Relaxed point defects in Th3LaN5 (P3m1)

Each is one defect in a periodic cell, named by the atoms that it adds and removes. Nearby atoms may have rearranged, and its site needn't be the most stable one. Unless it was free, the lattice is the bulk crystal's, which may come from another functional.

Sr in place of one La atom (La6N35SrTh21, charge -1), relaxed in r2SCAN:
63
Lattice="-7.7562 -6.7171 0 -9.6953 3.3586 0 0 0 -12.5129" pbc="T T T"
Th -13.577 -3.361 -12.487
Th -9.69 -3.361 -12.486
Th -5.81 -3.363 -12.495
Th -11.636 0.005 -12.485
Th -7.764 -0.005 -12.493
Th -3.882 0.007 -12.493
Th -0.002 0.001 -12.501
N -11.639 -4.481 -10.735
N -7.752 -4.471 -10.745
N -13.564 -1.119 -10.735
N -9.691 -1.128 -10.737
N -5.817 -1.123 -10.726
N -1.949 -1.126 -10.743
N -7.746 2.227 -10.739
Th -9.688 -5.613 -9.422
Th -15.533 -2.253 -9.42
Th -11.637 -2.243 -9.424
Th -7.761 -2.243 -9.427
Th -3.883 -2.245 -9.428
Th -9.696 1.13 -9.42
Th -5.822 1.111 -9.426
N -9.697 3.351 -8.46
N -13.573 -3.373 -8.386
N -9.693 -3.363 -8.386
N -5.828 -3.368 -8.387
N -11.64 -0.006 -8.386
N -7.755 -0.002 -8.381
N -3.873 -0.018 -8.383
La -13.562 -3.376 -5.979
La -5.829 -3.357 -5.98
La -9.692 -3.329 -5.979
La -11.667 0.003 -5.979
La -7.76 0.006 -5.975
La -3.886 -0.003 -5.977
Sr -0.008 0.003 -5.967
N -11.598 -4.475 -4.974
N -13.59 -1.143 -4.97
N -9.716 -1.081 -4.971
N -5.82 -1.117 -4.973
N -7.759 -4.343 -4.925
N -2.054 -1.18 -4.91
N -7.643 2.183 -4.922
Th -9.704 -5.593 -3.023
Th -7.747 -2.264 -3.016
Th -15.506 -2.236 -3.023
Th -11.634 -2.236 -2.996
Th -3.863 -2.217 -3.016
Th -9.699 1.114 -3.023
Th -5.845 1.127 -3.014
N -7.757 -6.714 -2.518
N -13.567 -3.351 -2.478
N -9.701 -3.355 -2.48
N -5.798 -3.361 -2.484
N -11.634 -0.002 -2.477
N -7.768 -0.014 -2.487
N -3.889 0.021 -2.483
N -9.693 -5.6 -0.625
N -15.518 -2.245 -0.625
N -11.634 -2.239 -0.608
N -7.751 -2.25 -0.614
N -3.875 -2.229 -0.612
N -9.698 1.125 -0.625
N -5.833 1.12 -0.614

Sr in place of one La atom (La6N35SrTh21, charge +1), loosely relaxed in r2SCAN:
63
Lattice="-7.7562 -6.7171 0 -9.6953 3.3586 0 0 0 -12.5129" pbc="T T T"
Th -13.533 -3.408 -12.494
Th -9.692 -3.381 -12.501
Th -5.829 -3.381 -12.497
Th -11.666 0.017 -12.488
Th -7.743 0.003 -12.482
Th -3.895 -0.049 -12.51
Th -9.691 3.344 -12.395
N -7.729 -4.387 -10.828
N -11.657 -4.447 -10.704
N -2.048 -1.296 -10.707
N -13.524 -1.121 -10.674
N -7.678 2.025 -10.697
N -9.689 -1.053 -10.631
N -5.851 -1.133 -10.623
N -7.753 -5.709 -10.154
Th -9.969 -5.491 -9.483
Th -15.254 -2.126 -9.465
Th -9.705 0.944 -9.527
Th -7.709 -2.258 -9.351
Th -11.605 -2.216 -9.372
Th -3.837 -2.193 -9.379
Th -5.931 1.095 -9.371
N -9.727 -3.391 -8.366
N -13.556 -3.332 -8.353
N -11.561 -0.001 -8.353
N -5.806 -3.397 -8.336
N -7.823 -0.037 -8.336
N -3.881 0.006 -8.345
La -13.548 -3.38 -5.929
La -9.707 -3.362 -5.934
La -5.824 -3.379 -5.918
La -11.648 -0.018 -5.931
La -7.782 -0.032 -5.913
La -3.898 -0.014 -5.931
Sr -9.697 3.355 -5.879
N -7.666 2.186 -4.959
N -11.6 -4.5 -4.927
N -7.771 -4.401 -4.936
N -13.579 -1.153 -4.92
N -2.013 -1.17 -4.949
N -9.722 -1.129 -4.903
N -5.829 -1.14 -4.927
Th -9.696 -5.618 -2.986
Th -15.498 -2.273 -2.976
Th -7.76 -2.269 -2.989
Th -3.888 -2.259 -3.009
Th -11.626 -2.246 -2.979
Th -9.704 1.102 -2.978
Th -5.826 1.097 -3.003
N -13.552 -3.383 -2.451
N -5.83 -3.397 -2.456
N -11.648 -0.007 -2.462
N -7.762 -0.019 -2.473
N -3.874 -0.023 -2.471
N -9.69 3.348 -2.519
N -9.697 -3.383 -2.433
N -9.708 -5.634 -0.551
N -7.763 -2.254 -0.57
N -3.91 -2.26 -0.62
N -11.625 -2.238 -0.578
N -9.702 1.11 -0.586
N -5.805 1.088 -0.616
N -15.487 -2.287 -0.547

Sr in place of one La atom (La6N35SrTh21, atomic moments summing to 0.3 μB), loosely relaxed in r2SCAN:
63
Lattice="-7.7562 -6.7171 0 -9.6953 3.3586 0 0 0 -12.5129" pbc="T T T"
Th -13.54 -3.4 -12.484
Th -9.681 -3.388 -12.501
Th -5.831 -3.379 -12.496
Th -11.654 0.019 -12.478
Th -7.752 0.003 -12.476
Th -3.897 -0.041 -12.493
Th -9.689 3.355 -12.406
N -7.735 -4.322 -10.929
N -11.642 -4.481 -10.691
N -2.029 -1.291 -10.697
N -13.545 -1.137 -10.664
N -5.859 -1.136 -10.653
N -7.696 2.036 -10.691
N -9.684 -1.063 -10.637
N -7.762 -5.632 -10.228
Th -9.707 0.959 -9.481
Th -9.929 -5.525 -9.436
Th -15.3 -2.155 -9.43
Th -11.611 -2.234 -9.389
Th -7.721 -2.249 -9.36
Th -3.846 -2.211 -9.39
Th -5.904 1.085 -9.389
N -13.545 -3.354 -8.361
N -9.721 -3.381 -8.364
N -11.594 -0.028 -8.36
N -5.811 -3.386 -8.344
N -7.796 -0.051 -8.344
N -3.902 -0.019 -8.342
La -13.55 -3.386 -5.943
La -9.7 -3.358 -5.943
La -5.826 -3.38 -5.932
La -11.65 -0.018 -5.942
La -7.78 -0.018 -5.929
La -3.889 -0.022 -5.933
Sr -9.7 3.34 -5.8
N -11.596 -4.498 -4.936
N -7.767 -4.36 -4.907
N -13.578 -1.159 -4.926
N -2.056 -1.204 -4.887
N -9.721 -1.119 -4.908
N -5.83 -1.136 -4.939
N -7.622 2.166 -4.901
Th -9.706 -5.62 -2.984
Th -15.488 -2.269 -2.974
Th -7.755 -2.272 -2.995
Th -11.625 -2.244 -2.976
Th -3.874 -2.248 -3.008
Th -9.704 1.098 -2.973
Th -5.837 1.104 -3.005
N -5.818 -3.391 -2.461
N -11.646 -0.016 -2.45
N -7.763 -0.021 -2.47
N -3.888 -0.015 -2.459
N -9.688 3.352 -2.547
N -13.541 -3.378 -2.442
N -9.699 -3.381 -2.441
N -9.713 -5.639 -0.574
N -15.483 -2.285 -0.565
N -3.898 -2.256 -0.609
N -11.624 -2.241 -0.567
N -7.762 -2.246 -0.588
N -9.703 1.116 -0.595
N -5.812 1.095 -0.605
